Relaxed crystal structures

Y4GaN3 (P63/mmc), relaxed in r2SCAN:
{"group": "P6_3/mmc", "cell": {"a": 3.484, "c": 26.175}, "sites": [["Y", "4e", 0, 0, 0.1586], ["Y", "4f", "1/3", "2/3", 0.0527], ["Ga", "2c", "1/3", "2/3", 0.25], ["N", "2a", 0, 0, 0], ["N", "4f", "1/3", "2/3", 0.6098]]}

Mo2GaN (P63/mmc), relaxed in r2SCAN:
{"group": "P6_3/mmc", "cell": {"a": 2.84, "c": 14.503}, "sites": [["Mo", "4f", "1/3", "2/3", 0.0969], ["Ga", "2d", "1/3", "2/3", 0.75], ["N", "2a", 0, 0, 0]]}

Mo2GaN (P-6m2), relaxed in r2SCAN:
{"group": "P-6m2", "cell": {"a": 2.827, "c": 7.294}, "sites": [["Mo", "2g", 0, 0, 0.1958], ["N", "1c", "1/3", "2/3", 0], ["Ga", "1f", "2/3", "1/3", 0.5]]}

GaTi3N3 (P4/nmm), relaxed in r2SCAN:
{"group": "P4/nmm", "origin": 2, "cell": {"a": 2.969, "c": 17.83}, "sites": [["Ga", "2c", 0.25, 0.25, 0.4258], ["N", "2c", 0.25, 0.25, 0.2967], ["Ti", "2c", 0.25, 0.25, 0.1784], ["N", "2c", 0.25, 0.25, 0.0597], ["Ti", "2c", 0.25, 0.25, 0.9411], ["N", "2c", 0.25, 0.25, 0.8201], ["Ti", "2c", 0.25, 0.25, 0.7038]]}

V3Ga2N2 (P-6m2), relaxed in r2SCAN:
{"group": "P-6m2", "cell": {"a": 2.834, "c": 11.524}, "sites": [["V", "1a", 0, 0, 0], ["N", "2h", "1/3", "2/3", 0.1114], ["V", "2i", "2/3", "1/3", 0.2122], ["Ga", "2g", 0, 0, 0.393]]}

GaZr3N3 (Pbcm), relaxed in r2SCAN:
{"group": "Pbcm", "cell": {"a": 18.989, "b": 4.54, "c": 4.526}, "sites": [["Ga", "4d", 0.4607, 0.094, 0.25], ["Zr", "4d", 0.3054, 0.0008, 0.25], ["N", "4d", 0.1867, -0.0001, 0.25], ["Zr", "4d", 0.0623, 0.0004, 0.25], ["N", "4d", 0.3006, 0.5044, 0.25], ["Zr", "4d", 0.1817, 0.5007, 0.25], ["N", "4d", 0.0581, 0.4998, 0.25]]}

Ga2Zr7N7 (P4/nmm), relaxed in r2SCAN:
{"group": "P4/nmm", "origin": 2, "cell": {"a": 4.582, "c": 19.944}, "sites": [["Ga", "2b", 0.75, 0.25, 0.5], ["Ga", "2c", 0.25, 0.25, 0.4446], ["Zr", "4f", 0.75, 0.25, 0.345], ["N", "2c", 0.25, 0.25, 0.3424], ["N", "2c", 0.25, 0.25, 0.6584], ["N", "4f", 0.75, 0.25, 0.2335], ["Zr", "2c", 0.25, 0.25, 0.2273], ["Zr", "2c", 0.25, 0.25, 0.772], ["Zr", "4f", 0.75, 0.25, 0.1161], ["N", "2c", 0.25, 0.25, 0.1135], ["N", "2c", 0.25, 0.25, 0.8872], ["N", "2a", 0.75, 0.25, 0], ["Zr", "2c", 0.25, 0.25, 0.0004]]}

Ga2Zr7N7 (P4/nmm), relaxed in LDA:
{"group": "P4/nmm", "origin": 2, "cell": {"a": 4.52, "c": 19.682}, "sites": [["Ga", "2b", 0.75, 0.25, 0.5], ["Ga", "2c", 0.25, 0.25, 0.4441], ["Zr", "4f", 0.75, 0.25, 0.3437], ["N", "2c", 0.25, 0.25, 0.3426], ["N", "2c", 0.25, 0.25, 0.6572], ["N", "4f", 0.75, 0.25, 0.2318], ["Zr", "2c", 0.25, 0.25, 0.2282], ["Zr", "2c", 0.25, 0.25, 0.7715], ["Zr", "4f", 0.75, 0.25, 0.1153], ["N", "2c", 0.25, 0.25, 0.1144], ["N", "2c", 0.25, 0.25, 0.8865], ["N", "2a", 0.75, 0.25, 0], ["Zr", "2c", 0.25, 0.25, 0.0003]]}

LaGaN (P4/nmm), relaxed in LDA:
{"group": "P4/nmm", "origin": 2, "cell": {"a": 3.733, "c": 7.418}, "sites": [["Ga", "2c", 0.25, 0.25, 0.4292], ["N", "2c", 0.25, 0.25, 0.1668], ["La", "2c", 0.25, 0.25, 0.8359]]}

YGaN (P4/nmm), relaxed in r2SCAN:
{"group": "P4/nmm", "origin": 2, "cell": {"a": 3.558, "c": 7.242}, "sites": [["Ga", "2c", 0.25, 0.25, 0.4353], ["N", "2c", 0.25, 0.25, 0.1613], ["Y", "2c", 0.25, 0.25, 0.8395]]}

SmGaN (P4/nmm), relaxed in r2SCAN:
{"group": "P4/nmm", "origin": 2, "cell": {"a": 3.649, "c": 7.347}, "sites": [["Ga", "2c", 0.25, 0.25, 0.4332], ["N", "2c", 0.25, 0.25, 0.1645], ["Sm", "2c", 0.25, 0.25, 0.8377]]}

GaTh2N2 (P4/nmm), relaxed in LDA:
{"group": "P4/nmm", "origin": 2, "cell": {"a": 3.631, "c": 12.485}, "sites": [["Ga", "2c", 0.25, 0.25, 0.4626], ["N", "2c", 0.25, 0.25, 0.3041], ["Th", "2c", 0.25, 0.25, 0.0992], ["N", "2c", 0.25, 0.25, 0.8982], ["Th", "2c", 0.25, 0.25, 0.7019]]}

GaZr4N4 (P4mm), relaxed in r2SCAN:
{"group": "P4mm", "cell": {"a": 6.447, "c": 19.985}, "sites": [["Ga", "4d", 0.2215, 0.2215, 0.496], ["Ga", "1b", 0.5, 0.5, 0.4509], ["Ga", "2c", 0.5, 0, 0.5557], ["Zr", "4d", 0.2457, 0.2457, 0.349], ["N", "1a", 0, 0, 0.3425], ["N", "1b", 0.5, 0.5, 0.3453], ["N", "2c", 0.5, 0, 0.3432], ["N", "4d", 0.2503, 0.2503, 0.2354], ["Zr", "1a", 0, 0, 0.2306], ["Zr", "1b", 0.5, 0.5, 0.2323], ["Zr", "2c", 0.5, 0, 0.2304], ["Zr", "4d", 0.2502, 0.2502, 0.1176], ["N", "1a", 0, 0, 0.1147], ["N", "1b", 0.5, 0.5, 0.1162], ["N", "2c", 0.5, 0, 0.1153], ["N", "4d", 0.25, 0.25, 0.0015], ["Zr", "1a", 0, 0, 0.0011], ["Zr", "1b", 0.5, 0.5, 0.0013], ["Zr", "2c", 0.5, 0, 0.0022], ["Zr", "4d", 0.25, 0.25, 0.8854], ["N", "1a", 0, 0, 0.888], ["N", "1b", 0.5, 0.5, 0.8883], ["N", "2c", 0.5, 0, 0.8879], ["N", "4d", 0.2498, 0.2498, 0.7678], ["Zr", "1a", 0, 0, 0.773], ["Zr", "1b", 0.5, 0.5, 0.7733], ["Zr", "2c", 0.5, 0, 0.7723], ["Zr", "4d", 0.2511, 0.2511, 0.6551], ["N", "1a", 0, 0, 0.6603], ["N", "1b", 0.5, 0.5, 0.66], ["N", "2c", 0.5, 0, 0.6589]]}

GaZr4N4 (Cmcm), relaxed in r2SCAN:
{"group": "Cmcm", "cell": {"a": 4.581, "b": 44.543, "c": 4.581}, "sites": [["Ga", "4c", 0, 0.25, 0.25], ["Ga", "4c", 0, 0.7748, 0.25], ["Zr", "4c", 0, 0.1799, 0.25], ["N", "4c", 0, 0.1296, 0.25], ["Zr", "4c", 0, 0.0775, 0.25], ["N", "4c", 0, 0.0259, 0.25], ["Zr", "4c", 0, 0.9743, 0.25], ["N", "4c", 0, 0.9229, 0.25], ["Zr", "4c", 0, 0.8718, 0.25], ["N", "4c", 0, 0.8205, 0.25], ["Zr", "4c", 0, 0.3199, 0.25], ["N", "4c", 0, 0.3703, 0.25], ["Zr", "4c", 0, 0.4227, 0.25], ["N", "4c", 0, 0.4742, 0.25], ["Zr", "4c", 0, 0.5256, 0.25], ["N", "4c", 0, 0.5766, 0.25], ["Zr", "4c", 0, 0.6282, 0.25], ["N", "4c", 0, 0.6792, 0.25]]}

GaZr4N4 (R3m), relaxed in r2SCAN:
{"group": "R3m", "cell": {"a": 3.252, "c": 39.309}, "sites": [["Zr", "3a", 0, 0, 0], ["N", "3a", 0, 0, 0.3661], ["Zr", "3a", 0, 0, 0.7324], ["N", "3a", 0, 0, 0.0999], ["Zr", "3a", 0, 0, 0.4672], ["N", "3a", 0, 0, 0.8345], ["Zr", "3a", 0, 0, 0.2028], ["N", "3a", 0, 0, 0.5629], ["Ga", "3a", 0, 0, 0.6115]]}
